Relaxed structures: R-3m NaHoS2(0001) on Immm Rb2PtS2(011)

8 cells of NaHoS2(0001) on 5 of Rb2PtS2(011), with [11-20] along [31-1]; the film is strained by +4.1% and −0.5% in the plane and −1.3% along its normal. The learned potential PET-MAD placed the film on the substrate, for up to three pairs of terminations. DFT then relaxed up to 6 Å on each side of the interface, with the rest of the substrate held and the rest of the film rigid, and the same atoms of each slab alone.

The interface (24 Ho, 24 Na, 20 Pt, 40 Rb and 88 S atoms), relaxed in r2SCAN+rVV10:
196
Lattice="-5.4622 -6.0955 0 12.7452 -6.0955 0 0 0 56" pbc="T T F"
Rb 7.28 -10.524 7.296
Rb -1.824 -4.429 7.296
Rb 1.818 -4.429 7.296
Rb 5.459 -4.429 7.296
Rb 9.101 -4.429 7.296
S -1.826 -7.806 7.802
S 1.816 -7.806 7.802
S 5.457 -7.806 7.802
S 9.099 -7.806 7.802
S -0.005 -1.711 7.802
Pt -3.648 -6.911 9.034
Pt -0.006 -6.911 9.034
Pt 3.635 -6.911 9.034
Pt 7.277 -6.911 9.034
Pt 10.918 -6.911 9.034
S 7.277 -12.067 10.241
S -1.827 -5.971 10.241
S 1.815 -5.971 10.241
S 5.456 -5.971 10.241
S 9.098 -5.971 10.241
Rb 1.817 -9.305 10.86
Rb 5.459 -9.305 10.86
Rb 9.1 -9.305 10.86
Rb -0.004 -3.21 10.86
Rb 3.638 -3.21 10.86
Rb -3.642 -6.228 13.062
Rb 0 -6.228 13.062
Rb 3.641 -6.228 13.062
Rb 7.283 -6.228 13.062
Rb 10.924 -6.228 13.062
S 3.641 -9.562 13.634
S 7.283 -9.562 13.634
S -1.821 -3.466 13.634
S 1.821 -3.466 13.634
S 5.462 -3.466 13.634
Pt 1.821 -8.652 14.86
Pt 5.462 -8.652 14.86
Pt 9.104 -8.652 14.86
Pt 0 -2.557 14.86
Pt 3.641 -2.557 14.86
S 0 -7.743 16.086
S 3.641 -7.743 16.086
S 7.283 -7.743 16.086
S 10.924 -7.743 16.086
S 1.821 -1.648 16.086
Rb 7.283 -11.077 16.658
Rb -1.821 -4.981 16.658
Rb 1.821 -4.981 16.658
Rb 5.462 -4.981 16.658
Rb 9.104 -4.981 16.658
Rb 1.821 -7.997 18.895
Rb 5.462 -7.997 18.895
Rb 9.104 -7.997 18.895
Rb 0 -1.902 18.895
Rb 3.641 -1.902 18.895
S -3.641 -5.236 19.467
S 0 -5.236 19.467
S 3.641 -5.236 19.467
S 7.283 -5.236 19.467
S 10.924 -5.236 19.467
Pt 3.641 -10.422 20.693
Pt 7.283 -10.422 20.693
Pt -1.821 -4.326 20.693
Pt 1.821 -4.326 20.693
Pt 5.462 -4.326 20.693
S 1.821 -9.512 21.919
S 5.462 -9.512 21.919
S 9.104 -9.512 21.919
S 0 -3.417 21.919
S 3.641 -3.417 21.919
Rb -3.642 -6.75 22.491
Rb 0 -6.75 22.491
Rb 3.641 -6.75 22.491
Rb 7.283 -6.75 22.491
Rb 10.924 -6.75 22.491
Rb 1.82 -3.652 24.643
Rb -1.849 -3.652 24.677
Rb 5.505 -3.691 24.69
Rb 3.643 -9.778 24.784
Rb 7.262 -9.804 24.751
S -1.787 -6.994 25.211
S 1.845 -7.01 25.326
S -0.03 -1.036 25.31
S 5.471 -7.066 25.374
S 9.072 -7.097 25.365
Pt -3.651 -6.155 26.436
Pt 0.005 -6.024 26.441
Pt 10.922 -6.194 26.532
Pt 3.653 -6.045 26.5
Pt 7.291 -6.126 26.559
S -1.874 -5.113 27.584
S 1.835 -5.005 27.607
S 7.301 -11.361 27.697
S 9.132 -5.178 27.736
S 5.482 -5.069 27.704
Rb 3.736 -2.331 28.055
Rb 8.899 -8.616 28.617
Rb 5.248 -8.387 28.65
Rb -0.115 -2.71 28.578
Rb 1.646 -8.009 28.755
Na -3.163 -6.129 29.729
Na 11.136 -5.751 29.795
Na 7.365 -5.233 29.805
Na 3.593 -4.775 29.779
S 1.923 -2.711 31.233
S 10.76 -8.055 31.343
S -0.882 -5.82 31.334
S 7.957 -11.093 31.428
S 4.109 -10.367 31.428
S 6.888 -7.362 31.403
S 3.03 -6.679 31.432
S 5.725 -3.577 31.362
Ho 1.298 -5.046 32.748
Ho -2.528 -4.259 32.814
Ho 4.061 -1.965 32.797
Ho 0.204 -1.221 32.83
Ho 6.315 -9.591 32.894
Ho 2.437 -8.867 32.902
Ho 9.065 -6.577 32.88
Ho 5.181 -5.83 32.896
S 8.534 -8.834 34.343
S 0.764 -7.28 34.306
S -3.081 -6.538 34.299
S 11.26 -5.798 34.337
S 3.475 -4.247 34.276
S -0.337 -3.492 34.275
S 4.634 -8.078 34.382
S 7.367 -5.04 34.361
Na 7.98 -11.114 36.088
Na 4.111 -10.352 36.088
Na 10.711 -8.066 36.088
Na 6.842 -7.304 36.088
Na 2.973 -6.542 36.088
Na -0.897 -5.78 36.088
Na 5.704 -3.494 36.088
Na 1.835 -2.732 36.088
S 6.321 -9.603 37.843
S 2.452 -8.841 37.843
S 9.052 -6.555 37.843
S 5.183 -5.793 37.843
S 1.314 -5.031 37.843
S -2.555 -4.269 37.843
S 4.045 -1.983 37.843
S 0.176 -1.221 37.843
Ho 8.509 -8.828 39.321
Ho 4.64 -8.066 39.321
Ho 0.771 -7.304 39.321
Ho -3.098 -6.542 39.321
Ho 11.24 -5.78 39.321
Ho 7.371 -5.018 39.321
Ho 3.502 -4.256 39.321
Ho -0.367 -3.495 39.321
S 7.968 -11.099 40.797
S 4.099 -10.337 40.797
S 10.7 -8.051 40.797
S 6.83 -7.289 40.797
S 2.961 -6.527 40.797
S -0.908 -5.765 40.797
S 5.692 -3.48 40.797
S 1.823 -2.718 40.797
Na 6.311 -9.59 42.553
Na 2.441 -8.828 42.553
Na 9.042 -6.542 42.553
Na 5.173 -5.78 42.553
Na 1.304 -5.018 42.553
Na -2.566 -4.256 42.553
Na 4.035 -1.97 42.553
Na 0.166 -1.208 42.553
S 8.525 -8.842 44.323
S 4.622 -8.049 44.325
S 0.787 -7.318 44.323
S -3.116 -6.525 44.325
S 11.257 -5.794 44.323
S 7.353 -5.001 44.325
S 3.518 -4.271 44.323
S -0.385 -3.477 44.325
Ho 7.947 -11.078 45.84
Ho 4.111 -10.347 45.791
Ho 10.678 -8.03 45.84
Ho 6.842 -7.299 45.791
Ho 2.94 -6.506 45.84
Ho -0.896 -5.775 45.791
Ho 5.671 -3.458 45.84
Ho 1.835 -2.727 45.791
S 6.275 -9.549 47.284
S 2.425 -8.808 47.345
S 9.006 -6.501 47.284
S 5.156 -5.76 47.345
S 1.268 -4.977 47.284
S -2.582 -4.236 47.345
S 3.999 -1.929 47.284
S 0.149 -1.188 47.345
Na 4.616 -8.025 48.681
Na -3.123 -6.501 48.681
Na 7.347 -4.977 48.681
Na -0.391 -3.453 48.681

The strained slab of R-3m NaHoS2(0001) alone (24 Ho, 24 Na and 48 S atoms), relaxed in r2SCAN+rVV10:
96
Lattice="-5.4622 -6.0955 0 12.7452 -6.0955 0 0 0 32" pbc="T T F"
Na 4.669 -8.11 6.672
Na -3.07 -6.585 6.671
Na 7.4 -5.063 6.671
Na -0.339 -3.538 6.671
S 4.133 -10.381 8.002
S 6.864 -7.333 8.002
S -0.874 -5.809 8.002
S 1.857 -2.761 8.002
S 8.013 -11.158 8.066
S 10.744 -8.111 8.066
S 3.006 -6.587 8.065
S 5.737 -3.539 8.066
Ho 6.347 -9.63 9.497
Ho 2.44 -8.834 9.533
Ho 9.078 -6.582 9.497
Ho 5.171 -5.787 9.533
Ho 1.34 -5.059 9.496
Ho -2.567 -4.263 9.533
Ho 4.071 -2.011 9.496
Ho 0.164 -1.215 9.533
S 8.498 -8.818 10.992
S 4.66 -8.086 10.993
S 0.76 -7.294 10.991
S -3.078 -6.562 10.993
S 11.229 -5.77 10.992
S 7.391 -5.038 10.993
S 3.491 -4.246 10.991
S -0.347 -3.514 10.993
Na 7.978 -11.116 12.766
Na 4.109 -10.354 12.766
Na 10.709 -8.068 12.766
Na 6.84 -7.306 12.766
Na 2.971 -6.544 12.766
Na -0.898 -5.782 12.766
Na 5.702 -3.496 12.766
Na 1.833 -2.735 12.766
S 6.319 -9.605 14.521
S 2.45 -8.843 14.521
S 9.05 -6.557 14.521
S 5.181 -5.795 14.521
S 1.312 -5.033 14.521
S -2.557 -4.271 14.521
S 4.043 -1.985 14.521
S 0.174 -1.224 14.521
Ho 8.507 -8.83 15.998
Ho 4.638 -8.068 15.998
Ho 0.769 -7.306 15.998
Ho -3.1 -6.544 15.998
Ho 11.238 -5.782 15.998
Ho 7.369 -5.021 15.998
Ho 3.5 -4.259 15.998
Ho -0.369 -3.497 15.998
S 7.967 -11.101 17.475
S 4.097 -10.339 17.475
S 10.698 -8.053 17.475
S 6.829 -7.291 17.475
S 2.96 -6.529 17.475
S -0.91 -5.768 17.475
S 5.691 -3.482 17.475
S 1.822 -2.72 17.475
Na 6.309 -9.592 19.231
Na 2.44 -8.83 19.231
Na 9.04 -6.544 19.231
Na 5.171 -5.782 19.231
Na 1.302 -5.02 19.231
Na -2.567 -4.258 19.231
Na 4.033 -1.972 19.231
Na 0.164 -1.211 19.231
S 8.524 -8.844 21
S 4.62 -8.051 21.003
S 0.785 -7.32 21
S -3.118 -6.527 21.003
S 11.255 -5.796 21
S 7.351 -5.003 21.003
S 3.517 -4.273 21
S -0.387 -3.479 21.003
Ho 7.945 -11.08 22.518
Ho 4.11 -10.349 22.469
Ho 10.676 -8.032 22.518
Ho 6.841 -7.301 22.469
Ho 2.938 -6.508 22.518
Ho -0.898 -5.777 22.469
Ho 5.669 -3.46 22.518
Ho 1.834 -2.729 22.469
S 6.273 -9.551 23.962
S 2.423 -8.81 24.023
S 9.005 -6.503 23.962
S 5.154 -5.762 24.023
S 1.266 -4.979 23.962
S -2.584 -4.238 24.023
S 3.998 -1.931 23.962
S 0.147 -1.19 24.023
Na 4.614 -8.027 25.359
Na -3.124 -6.503 25.359
Na 7.345 -4.979 25.359
Na -0.393 -3.455 25.359
